Relaxed structures: P-4m2 AlGaAs2(100) [zincblende (110)] on Pnma LaRhO3(001)

2 cells of AlGaAs2(100) on 1 of LaRhO3(001), with [001] along [100]; the film is strained by +0.9% and −1.4% in the plane and +0.0% along its normal. The learned potential PET-MAD placed the film on the substrate, for up to three pairs of terminations. DFT then relaxed up to 6 Å on each side of the interface, with the rest of the substrate held and the rest of the film rigid, and the same atoms of each slab alone.

The interface (12 Al, 24 As, 12 Ga, 16 La, 48 O and 16 Rh atoms), relaxed in r2SCAN+rVV10:
128
Lattice="5.7208 0 0 0 7.8813 0 0 0 57.6" pbc="T T F"
O 0.982 4.111 6.519
O 0.984 7.739 6.517
O 2.727 1.978 7.033
La 0.284 1.984 7.335
La 5.539 5.925 7.319
Rh 2.677 0.033 7.534
Rh 2.677 3.927 7.537
O 3.069 5.92 7.735
O 4.553 0.377 8.487
O 4.543 3.576 8.491
O 1.75 0.349 9.249
O 1.717 3.548 9.225
O 0.168 5.913 9.613
La 3.262 1.971 10.086
Rh 5.713 0.002 10.164
Rh 5.709 3.942 10.165
La 2.562 5.909 10.211
O 5.594 1.973 10.729
O 3.999 4.339 11.258
O 4.007 7.477 11.261
O 1.146 4.331 11.857
O 1.146 7.491 11.857
O 2.73 1.97 12.398
Rh 2.86 0 12.935
Rh 2.86 3.941 12.935
La 5.374 5.911 12.852
La 0.347 1.97 13.017
O 2.991 5.911 13.471
O 4.575 0.39 14.012
O 4.575 3.55 14.012
O 1.715 0.39 14.614
O 1.715 3.55 14.614
O 0.131 5.911 15.155
La 3.208 1.97 15.609
Rh 0 0 15.691
Rh 0 3.941 15.691
La 2.513 5.911 15.774
O 5.59 1.97 16.228
O 4.006 4.331 16.769
O 4.006 7.491 16.769
O 1.146 4.331 17.371
O 1.146 7.491 17.371
O 2.73 1.97 17.911
Rh 2.86 0 18.448
Rh 2.86 3.941 18.448
La 5.374 5.911 18.366
La 0.347 1.97 18.531
O 2.991 5.911 18.985
O 4.575 0.39 19.526
O 4.575 3.55 19.526
O 1.715 0.39 20.127
O 1.715 3.55 20.127
O 0.131 5.911 20.668
La 3.208 1.97 21.122
Rh 0 0 21.205
Rh 0 3.941 21.205
La 2.513 5.911 21.288
O 5.59 1.97 21.742
O 4.006 4.331 22.283
O 4.006 7.491 22.283
O 1.144 4.301 22.89
O 1.144 7.521 22.89
O 2.714 1.971 23.415
La 5.388 5.911 23.822
Rh 2.883 0.034 23.958
Rh 2.883 3.908 23.958
La 0.319 1.971 24.075
O 3.033 5.911 24.412
O 4.529 0.418 25.104
O 4.53 3.524 25.104
O 1.787 0.447 25.667
O 1.787 3.495 25.667
O 0.262 5.912 26.111
La 2.63 5.912 26.656
La 3.134 1.971 26.796
Rh 0.087 4.004 26.775
Rh 0.086 7.82 26.775
O 5.46 1.971 27.346
O 4.175 4.534 27.861
O 4.175 7.29 27.861
Al 4.944 5.912 28.831
Al 0.041 1.972 29.124
As 1.061 4.149 29.107
As 1.061 7.676 29.107
As 4.008 1.971 30.845
Ga 2.658 3.981 30.953
Ga 2.658 7.843 30.954
As 4.035 5.912 31.06
As 1.159 0.032 32.908
Al 5.404 1.97 32.888
As 1.159 3.909 32.907
Al 5.505 5.911 32.963
Ga 2.579 0.001 34.913
As 4.025 1.975 34.913
Ga 2.579 3.942 34.913
As 4.025 5.915 34.913
Al 5.439 1.957 36.911
As 1.153 3.925 36.911
Al 5.439 5.897 36.911
As 1.153 7.866 36.911
Ga 2.579 0.001 38.909
As 4.025 1.975 38.908
Ga 2.579 3.942 38.909
As 4.025 5.915 38.908
Al 5.439 1.957 40.907
As 1.153 3.925 40.906
Al 5.439 5.897 40.907
As 1.153 7.866 40.906
Ga 2.579 0.001 42.904
As 4.025 1.975 42.904
Ga 2.579 3.942 42.904
As 4.025 5.915 42.904
Al 5.439 1.957 44.902
As 1.153 3.925 44.902
Al 5.439 5.897 44.902
As 1.153 7.866 44.902
As 4.054 1.958 46.921
Ga 2.598 3.928 46.875
As 4.054 5.899 46.921
Ga 2.598 7.868 46.875
As 1.145 3.924 48.871
As 1.145 7.865 48.871
Al 5.426 1.954 48.995
Al 5.426 5.895 48.995
Ga 3.002 3.922 50.419
Ga 3.002 7.863 50.419
As 4.184 1.95 51.123
As 4.184 5.891 51.123

The strained slab of P-4m2 AlGaAs2(100) [zincblende (110)] alone (12 Al, 24 As and 12 Ga atoms), relaxed in r2SCAN+rVV10:
48
Lattice="5.7208 0 0 0 7.8813 0 0 0 35.84" pbc="T T F"
As 1.348 3.935 6.69
As 1.349 7.875 6.69
Al 0.148 1.964 7.369
Al 0.148 5.905 7.369
Ga 2.567 3.935 8.839
Ga 2.567 7.875 8.839
As 4.021 1.965 8.931
As 4.021 5.905 8.931
Al 5.457 1.964 10.939
As 1.19 3.934 10.905
Al 5.457 5.905 10.939
As 1.191 7.875 10.905
As 4.033 1.966 12.924
Ga 2.588 3.933 12.925
As 4.033 5.907 12.924
Ga 2.588 7.874 12.925
Al 5.448 1.948 14.922
As 1.161 3.917 14.922
Al 5.448 5.889 14.922
As 1.161 7.857 14.922
As 4.033 1.966 16.92
Ga 2.588 3.933 16.92
As 4.033 5.907 16.92
Ga 2.588 7.874 16.92
Al 5.448 1.948 18.918
As 1.161 3.917 18.918
Al 5.448 5.889 18.918
As 1.161 7.857 18.918
As 4.033 1.966 20.916
Ga 2.588 3.933 20.916
As 4.033 5.907 20.916
Ga 2.588 7.874 20.916
Al 5.448 1.948 22.913
As 1.161 3.917 22.913
Al 5.448 5.889 22.913
As 1.161 7.857 22.913
As 4.063 1.949 24.933
Ga 2.606 3.919 24.887
As 4.063 5.89 24.933
Ga 2.606 7.86 24.887
As 1.154 3.916 26.882
As 1.154 7.856 26.882
Al 5.435 1.945 27.006
Al 5.435 5.886 27.006
Ga 3.01 3.913 28.43
Ga 3.01 7.854 28.43
As 4.193 1.942 29.135
As 4.193 5.883 29.135

The interface (12 Al, 24 As, 12 Ga, 16 La, 48 O and 16 Rh atoms), relaxed in r2SCAN+rVV10:
128
Lattice="5.7208 0 0 0 7.8813 0 0 0 60.48" pbc="T T F"
O 0.982 4.111 7.89
O 0.984 7.739 7.888
O 2.727 1.978 8.405
La 0.284 1.984 8.707
La 5.539 5.925 8.69
Rh 2.677 0.033 8.905
Rh 2.677 3.927 8.908
O 3.069 5.92 9.106
O 4.553 0.377 9.859
O 4.543 3.576 9.862
O 1.75 0.349 10.621
O 1.717 3.548 10.596
O 0.168 5.913 10.985
Rh 5.713 0.002 11.536
La 3.262 1.971 11.458
Rh 5.709 3.942 11.536
La 2.562 5.909 11.583
O 5.594 1.973 12.1
O 3.999 4.339 12.63
O 4.007 7.477 12.633
O 1.146 4.331 13.229
O 1.146 7.491 13.229
O 2.73 1.97 13.769
La 5.374 5.911 14.223
Rh 2.86 0 14.306
Rh 2.86 3.941 14.306
La 0.347 1.97 14.389
O 2.991 5.911 14.843
O 4.575 0.39 15.384
O 4.575 3.55 15.384
O 1.715 0.39 15.985
O 1.715 3.55 15.985
O 0.131 5.911 16.526
La 3.208 1.97 16.98
Rh 0 0 17.063
Rh 0 3.941 17.063
La 2.513 5.911 17.146
O 5.59 1.97 17.6
O 4.006 4.331 18.141
O 4.006 7.491 18.141
O 1.146 4.331 18.742
O 1.146 7.491 18.742
O 2.73 1.97 19.283
La 5.374 5.911 19.737
Rh 2.86 0 19.82
Rh 2.86 3.941 19.82
La 0.347 1.97 19.903
O 2.991 5.911 20.357
O 4.575 0.39 20.897
O 4.575 3.55 20.897
O 1.715 0.39 21.499
O 1.715 3.55 21.499
O 0.131 5.911 22.04
La 3.208 1.97 22.494
Rh 0 0 22.577
Rh 0 3.941 22.577
La 2.513 5.911 22.659
O 5.59 1.97 23.114
O 4.006 4.331 23.654
O 4.006 7.491 23.654
O 1.147 7.5 24.25
O 1.152 4.313 24.253
O 2.718 1.969 24.795
La 5.397 5.912 25.226
Rh 2.867 0.012 25.326
Rh 2.87 3.925 25.34
La 0.322 1.973 25.432
O 3.025 5.909 25.832
O 4.558 0.388 26.392
O 4.54 3.55 26.473
O 1.711 0.382 27.011
O 1.716 3.486 26.999
O 0.24 5.879 27.523
La 3.088 1.925 28.11
Rh 0.036 3.963 28.148
La 2.657 5.978 28.108
Rh 5.661 7.81 28.115
O 5.402 1.943 28.67
O 3.886 7.669 29.064
O 4.155 4.474 29.279
As 1.175 3.756 30.426
As 0.79 7.394 30.429
Ga 5.56 1.733 30.587
Ga 5.09 5.373 30.657
As 3.81 1.727 32.323
Al 2.399 7.619 32.264
Al 2.43 3.711 32.496
As 3.773 5.671 32.613
As 1.007 7.655 34.343
Ga 5.197 1.673 34.376
As 0.924 3.642 34.413
Ga 5.315 5.682 34.473
As 3.813 1.706 36.397
Al 2.379 3.678 36.397
As 3.813 5.647 36.397
Al 2.379 7.619 36.397
Ga 5.239 1.723 38.395
As 0.964 3.696 38.394
Ga 5.239 5.663 38.395
As 0.964 7.637 38.394
As 3.813 1.706 40.392
Al 2.379 3.678 40.392
As 3.813 5.647 40.392
Al 2.379 7.619 40.392
Ga 5.239 1.723 42.39
As 0.964 3.696 42.39
Ga 5.239 5.663 42.39
As 0.964 7.637 42.39
As 3.813 1.706 44.388
Al 2.379 3.678 44.388
As 3.813 5.647 44.388
Al 2.379 7.619 44.388
Ga 5.239 1.723 46.386
As 0.964 3.696 46.386
Ga 5.239 5.663 46.386
As 0.964 7.637 46.386
As 3.835 1.724 48.396
Al 2.389 3.694 48.369
As 3.835 5.665 48.396
Al 2.389 7.635 48.369
As 0.953 3.69 50.368
As 0.953 7.63 50.368
Ga 5.22 1.719 50.461
Ga 5.22 5.66 50.461
Al 2.795 3.69 51.939
Al 2.795 7.631 51.939
As 3.997 1.718 52.606
As 3.997 5.659 52.606

The strained slab of P-4m2 AlGaAs2(100) [zincblende (110)] alone (12 Al, 24 As and 12 Ga atoms), relaxed in r2SCAN+rVV10:
48
Lattice="5.7208 0 0 0 7.8813 0 0 0 35.84" pbc="T T F"
As 1.118 3.668 6.699
As 1.118 7.609 6.699
Ga 5.654 1.698 7.406
Ga 5.654 5.639 7.406
Al 2.359 3.668 8.831
Al 2.359 7.609 8.831
As 3.803 1.698 8.951
As 3.803 5.639 8.951
Ga 5.253 1.698 10.948
As 0.985 3.668 10.9
Ga 5.253 5.638 10.948
As 0.985 7.609 10.9
As 3.814 1.693 12.922
Al 2.38 3.665 12.923
As 3.814 5.633 12.922
Al 2.38 7.606 12.923
Ga 5.241 1.71 14.921
As 0.966 3.683 14.92
Ga 5.241 5.65 14.921
As 0.966 7.624 14.92
As 3.814 1.693 16.918
Al 2.38 3.665 16.918
As 3.814 5.633 16.918
Al 2.38 7.606 16.918
Ga 5.241 1.71 18.916
As 0.966 3.683 18.916
Ga 5.241 5.65 18.916
As 0.966 7.624 18.916
As 3.814 1.693 20.914
Al 2.38 3.665 20.914
As 3.814 5.633 20.914
Al 2.38 7.606 20.914
Ga 5.241 1.71 22.912
As 0.966 3.683 22.912
Ga 5.241 5.65 22.912
As 0.966 7.624 22.912
As 3.837 1.711 24.922
Al 2.391 3.681 24.895
As 3.837 5.652 24.922
Al 2.391 7.621 24.895
As 0.955 3.677 26.894
As 0.955 7.617 26.894
Ga 5.222 1.706 26.987
Ga 5.222 5.647 26.987
Al 2.797 3.677 28.465
Al 2.797 7.618 28.465
As 3.999 1.705 29.132
As 3.999 5.646 29.132
